Relaxed structures: CuZn(110) on N-ended Ta2N(11−21) (ε-Fe2N structure)

The metal film is strained to fit the substrate, and the learned potential PET-MAD placed it. DFT then relaxed the substrate's upper half and the film's two nearest planes, with the rest of the film rigid.

The strained film alone (32 Cu and 32 Zn atoms), relaxed in r2SCAN+rVV10:
64
Lattice="7.2167 0 0 2.8489 14.1494 0 0 0 26.8858" pbc="T T F"
Zn 6.401 1.013 15.215
Zn 4.059 2.753 15.22
Zn 1.701 4.54 15.221
Zn 6.572 6.307 15.22
Zn 4.236 8.073 15.223
Zn 9.086 9.871 15.213
Zn 6.743 11.609 15.212
Zn 4.395 13.379 15.223
Cu 3.993 0.104 15.322
Cu 1.617 1.891 15.322
Cu 6.488 3.662 15.317
Cu 4.146 5.4 15.326
Cu 1.783 7.224 15.331
Cu 6.666 8.961 15.32
Cu 4.313 10.727 15.318
Cu 9.16 12.526 15.316
Zn 2.638 0.786 17.27
Cu 5.059 1.642 17.272
Zn 7.501 2.556 17.274
Cu 2.708 3.418 17.264
Zn 5.152 4.315 17.279
Cu 7.571 5.182 17.267
Zn 2.8 6.095 17.27
Cu 5.222 6.946 17.268
Zn 7.667 7.858 17.277
Cu 2.867 8.725 17.256
Zn 5.317 9.623 17.282
Cu 7.739 10.489 17.268
Zn 2.97 11.404 17.267
Cu 5.394 12.256 17.265
Zn 7.835 13.163 17.286
Cu 3.039 14.035 17.263
Cu 3.99 0.138 19.263
Zn 6.423 1.023 19.263
Cu 1.64 1.907 19.263
Zn 4.073 2.791 19.263
Cu 6.507 3.676 19.263
Zn 1.723 4.56 19.263
Cu 4.156 5.444 19.263
Zn 6.59 6.329 19.263
Cu 1.806 7.213 19.263
Zn 4.239 8.098 19.263
Cu 6.673 8.982 19.263
Zn 9.106 9.866 19.263
Cu 4.323 10.75 19.263
Zn 6.756 11.635 19.263
Cu 9.189 12.519 19.263
Zn 4.406 13.404 19.263
Cu 0.382 0.138 21.318
Zn 2.815 1.023 21.318
Cu 5.248 1.907 21.318
Zn 7.682 2.791 21.318
Cu 2.898 3.676 21.318
Zn 5.331 4.56 21.318
Cu 7.765 5.444 21.318
Zn 2.981 6.329 21.318
Cu 5.415 7.213 21.318
Zn 7.848 8.097 21.318
Cu 3.064 8.982 21.318
Zn 5.498 9.866 21.318
Cu 7.931 10.75 21.318
Zn 3.147 11.635 21.318
Cu 5.581 12.519 21.318
Zn 8.014 13.404 21.318

The substrate's slab alone (24 N and 48 Ta atoms), relaxed in r2SCAN+rVV10:
72
Lattice="7.2167 0 0 2.8489 14.1494 0 0 0 26.8858" pbc="T T F"
N 1.862 1.575 5.519
N 7.181 3.943 5.5
N 3.287 8.649 5.519
N 8.605 11.017 5.5
Ta 6.937 1.785 5.663
Ta 5.106 4.09 5.674
Ta 3.019 6.564 5.657
Ta 8.361 8.86 5.663
Ta 6.53 11.165 5.674
Ta 4.444 13.639 5.657
Ta 3.993 1.327 5.938
Ta 2.045 3.654 5.948
Ta 7.42 6.055 5.875
Ta 5.418 8.402 5.938
Ta 3.469 10.729 5.948
Ta 8.844 13.13 5.875
N 3.555 4.91 6.831
N 4.979 11.984 6.831
Ta 1.729 1.429 7.822
Ta 5.095 6.152 7.803
Ta 3.154 8.504 7.822
Ta 6.52 13.227 7.803
Ta 7.042 3.779 7.852
Ta 8.466 10.854 7.852
N 7.208 5.921 7.96
N 8.632 12.995 7.96
Ta 5.968 0.986 8.215
Ta 4.059 3.332 8.212
Ta 2.098 5.686 8.199
Ta 7.393 8.061 8.215
Ta 5.484 10.407 8.212
Ta 3.522 12.761 8.199
N 7.47 2.177 9.187
N 3.608 6.893 9.187
N 8.894 9.252 9.187
N 5.033 13.968 9.187
Ta 3.658 1.079 10.135
Ta 7.063 5.779 10.135
Ta 5.082 8.154 10.135
Ta 8.488 12.854 10.135
Ta 1.72 3.397 10.176
Ta 3.144 10.472 10.176
N 3.84 3.192 10.396
N 5.264 10.266 10.396
Ta 0.678 0.546 10.533
Ta 4.054 5.289 10.522
Ta 2.103 7.62 10.533
Ta 5.478 12.364 10.522
Ta 5.979 2.891 10.59
Ta 7.403 9.966 10.59
N 5.6 6.584 11.441
N 7.024 13.659 11.441
Ta 5.637 0.681 12.46
Ta 3.674 2.985 12.519
Ta 7.061 7.755 12.46
Ta 5.098 10.06 12.519
Ta 1.761 5.394 12.585
Ta 3.185 12.469 12.585
Ta 0.781 2.565 12.672
Ta 6.019 4.878 12.656
Ta 2.206 9.64 12.672
Ta 7.444 11.953 12.656
Ta 2.652 0.197 12.768
N 0.534 0.436 12.829
Ta 4.076 7.272 12.768
N 1.958 7.511 12.829
N 3.858 5.105 12.854
N 5.283 12.18 12.854
N 4.121 1.351 13.6
N 7.648 4.281 13.601
N 5.545 8.425 13.6
N 9.072 11.356 13.601

The strained film alone (32 Cu and 32 Zn atoms), relaxed in r2SCAN+rVV10:
64
Lattice="7.2167 0 0 2.8489 14.1494 0 0 0 26.8858" pbc="T T F"
Zn 3.821 1.734 15.935
Zn 1.47 3.503 15.935
Zn 6.337 5.271 15.935
Zn 3.987 7.04 15.935
Zn 8.853 8.809 15.935
Zn 6.503 10.578 15.935
Zn 4.153 12.346 15.935
Zn 9.02 14.115 15.935
Cu 1.387 0.85 16.045
Cu 6.254 2.619 16.045
Cu 3.903 4.387 16.045
Cu 1.553 6.156 16.045
Cu 6.42 7.925 16.045
Cu 4.07 9.694 16.045
Cu 8.936 11.462 16.045
Cu 6.586 13.231 16.045
Cu 4.991 0.843 17.982
Zn 7.424 1.728 18.003
Cu 2.641 2.612 17.982
Zn 5.074 3.497 18.003
Cu 7.507 4.381 17.982
Zn 2.724 5.265 18.003
Cu 5.157 6.149 17.982
Zn 7.591 7.034 18.003
Cu 2.807 7.918 17.982
Zn 5.241 8.803 18.003
Cu 7.674 9.687 17.982
Zn 2.89 10.572 18.003
Cu 5.323 11.455 17.982
Zn 7.757 12.34 18.003
Cu 2.973 13.224 17.982
Zn 5.407 14.109 18.003
Cu 1.388 0.85 19.992
Zn 3.821 1.734 19.992
Cu 6.255 2.619 19.992
Zn 1.471 3.503 19.992
Cu 3.904 4.387 19.992
Zn 6.338 5.272 19.992
Cu 1.554 6.156 19.992
Zn 3.987 7.04 19.992
Cu 6.421 7.925 19.992
Zn 8.854 8.809 19.992
Cu 4.071 9.693 19.992
Zn 6.504 10.578 19.992
Cu 8.937 11.462 19.992
Zn 4.154 12.346 19.992
Cu 6.587 13.231 19.992
Zn 9.02 14.115 19.992
Cu 4.996 0.85 22.047
Zn 7.43 1.734 22.047
Cu 2.646 2.619 22.047
Zn 5.079 3.503 22.047
Cu 7.513 4.387 22.047
Zn 2.729 5.272 22.047
Cu 5.163 6.156 22.047
Zn 7.596 7.04 22.047
Cu 2.812 7.925 22.047
Zn 5.246 8.809 22.047
Cu 7.679 9.693 22.047
Zn 2.896 10.578 22.047
Cu 5.329 11.462 22.047
Zn 7.762 12.346 22.047
Cu 2.979 13.231 22.047
Zn 5.412 14.115 22.047
